Relaxed structures from a DFT study of these cases:
- an inhibitor layer of butanethiol (bound by BuSH + Cl* → C4H9S* + HCl) on Si(100)-(2×1), with one Cl on each dimer atom
- a full inhibitor layer of butanethiol (bound by BuSH + Cl* → C4H9S* + HCl) on Si(100)-(2×1), with one Cl on each dimer atom

They can include metastable forms and reference structures, such as a clean host or a free molecule. Learned potentials proposed many of the starting structures, and made any amorphous part.

A slab (C28ClH79S7Si56), relaxed in r2SCAN+rVV10 with the first 32 atoms held:
171
Lattice="10.8715 0 0 0 10.8715 0 0 0 32.5" pbc="T T F"
H 0.805 0.805 6.004
H 6.24 0.804 6
H 1.913 1.913 6.004
H 7.35 1.914 6
H 3.523 3.523 6.004
H 8.958 3.522 6
H 4.63 4.63 6.004
H 10.068 4.632 6
H 0.804 6.24 6
H 6.241 6.241 6.004
H 1.914 7.35 6
H 7.348 7.348 6.004
H 3.522 8.958 6
H 8.959 8.959 6.004
H 4.632 10.068 6
H 10.066 10.066 6.004
Si 0 0 6.927
Si 5.436 0 6.927
Si 2.718 2.718 6.927
Si 8.154 2.718 6.927
Si 0 5.436 6.927
Si 5.436 5.436 6.927
Si 2.718 8.154 6.927
Si 8.154 8.154 6.927
Si 4.077 1.359 8.286
Si 9.513 1.359 8.286
Si 1.359 4.077 8.286
Si 6.795 4.077 8.286
Si 4.077 6.795 8.286
Si 9.513 6.795 8.286
Si 1.359 9.513 8.286
Si 6.795 9.513 8.286
Si 8.135 0.021 9.638
Si 5.46 2.694 9.649
Si 10.842 2.745 9.644
Si 8.172 5.42 9.64
Si 2.703 5.455 9.64
Si 0.025 8.125 9.647
Si 5.408 8.179 9.646
Si 2.74 10.853 9.637
Si 1.375 1.379 10.911
Si 4.098 4.098 10.928
Si 6.808 6.814 10.922
Si 9.526 9.526 10.918
Si 6.794 1.342 11.08
Si 9.492 4.077 11.078
Si 1.361 6.774 11.08
Si 4.059 9.511 11.08
Si 0.041 0.001 12.224
Si 2.718 2.754 12.235
Si 8.152 8.191 12.243
Si 5.476 5.445 12.255
Si 5.409 0.002 12.476
Si 8.15 2.698 12.48
Si 10.853 5.427 12.475
Si 2.713 8.134 12.481
Si 9.601 1.262 13.69
Si 3.97 1.432 13.704
Si 1.373 3.971 13.734
Si 6.694 4.085 13.746
Si 4.142 6.704 13.727
Si 9.422 6.866 13.699
Si 6.804 9.428 13.739
Si 1.254 9.528 13.727
Si 2.263 0.394 14.947
Si 7.69 5.861 14.92
Si 5.984 7.566 14.949
Si 8.575 10.412 14.912
Si 0.538 2.119 14.97
Si 4.829 3.25 14.964
Si 3.118 4.973 14.952
Si 10.278 8.688 14.959
S 3.625 0.018 16.575
S 8.23 0.84 16.58
S 2.822 6.271 16.637
S 8.907 5.684 16.666
S 0.234 2.945 16.915
S 5.642 3.036 16.921
S 0.233 8.531 16.921
Cl 5.814 7.996 16.999
H 6.184 0.524 17.758
H 3.613 3.949 17.844
H 0.772 6.007 17.836
H 3.335 8.879 17.83
H 1.367 1.056 17.908
H 9.216 9.628 17.916
C 7.205 0.193 17.955
H 8.451 3.762 17.994
H 1.784 4.582 18.033
H 7.066 4.86 17.978
C 1.793 5.668 18.027
H 1.933 9.927 18.014
C 3.019 9.91 18.002
H 7.221 9.976 17.966
H 10.477 0.968 18.131
C 8.145 4.809 18.076
H 9.134 7.868 18.136
C 0.474 1.628 18.159
H 3.782 2.219 18.2
C 4.307 3.174 18.159
C 9.789 8.74 18.169
H 7.854 1.868 19.139
C 7.754 0.781 19.247
H 2.407 7.33 19.237
H 4.675 10.61 19.182
H 9.685 5.655 19.33
C 2.345 6.242 19.322
C 3.598 10.471 19.29
H 8.77 0.404 19.403
C 8.613 5.432 19.382
H 3.173 0.594 19.465
C 0.621 2.338 19.499
H 1.588 2.847 19.521
C 4.973 3.522 19.485
H 5.298 4.568 19.459
H 3.374 5.894 19.463
H 8.1 6.39 19.513
C 10.477 8.894 19.518
H 5.887 2.927 19.588
H 10.734 3.127 19.566
H 0.401 8.147 19.602
H 0.106 9.866 19.555
H 5.937 0.969 20.382
H 3.878 8.644 20.384
C 6.907 0.472 20.477
H 8.9 3.598 20.461
C 1.501 5.876 20.542
H 0.515 6.343 20.457
H 2.259 9.298 20.497
C 3.318 9.578 20.496
H 6.687 10.269 20.511
H 3.193 3.895 20.63
H 7.29 4.257 20.605
C 8.346 4.534 20.587
H 1.31 4.799 20.551
H 8.711 9.457 20.611
H 1.241 0.633 20.663
H 10.39 0.939 20.692
C 0.494 1.432 20.715
H 3.761 2.243 20.715
C 4.096 3.286 20.706
H 9.087 7.756 20.688
C 9.538 8.75 20.709
H 7.821 1.971 21.75
C 7.576 0.907 21.775
C 3.661 10.23 21.83
H 8.507 0.362 21.946
C 8.718 5.178 21.915
H 9.773 5.466 21.938
C 2.151 6.293 21.854
H 2.305 7.373 21.892
H 4.717 10.502 21.883
H 3.078 0.271 21.986
C 0.642 2.197 22.024
C 4.818 3.596 22.011
H 5.178 4.629 22.027
H 3.128 5.821 21.974
C 10.245 8.95 22.043
H 1.625 2.669 22.097
H 5.684 2.945 22.143
H 10.762 2.987 22.1
H 8.127 6.08 22.096
H 10.71 9.937 22.105
H 0.163 8.207 22.179
H 6.928 0.733 22.638
H 8.541 4.496 22.75
H 1.537 6.012 22.713
H 3.449 9.558 22.664
H 0.523 1.54 22.889
H 4.163 3.459 22.874
H 9.552 8.853 22.881
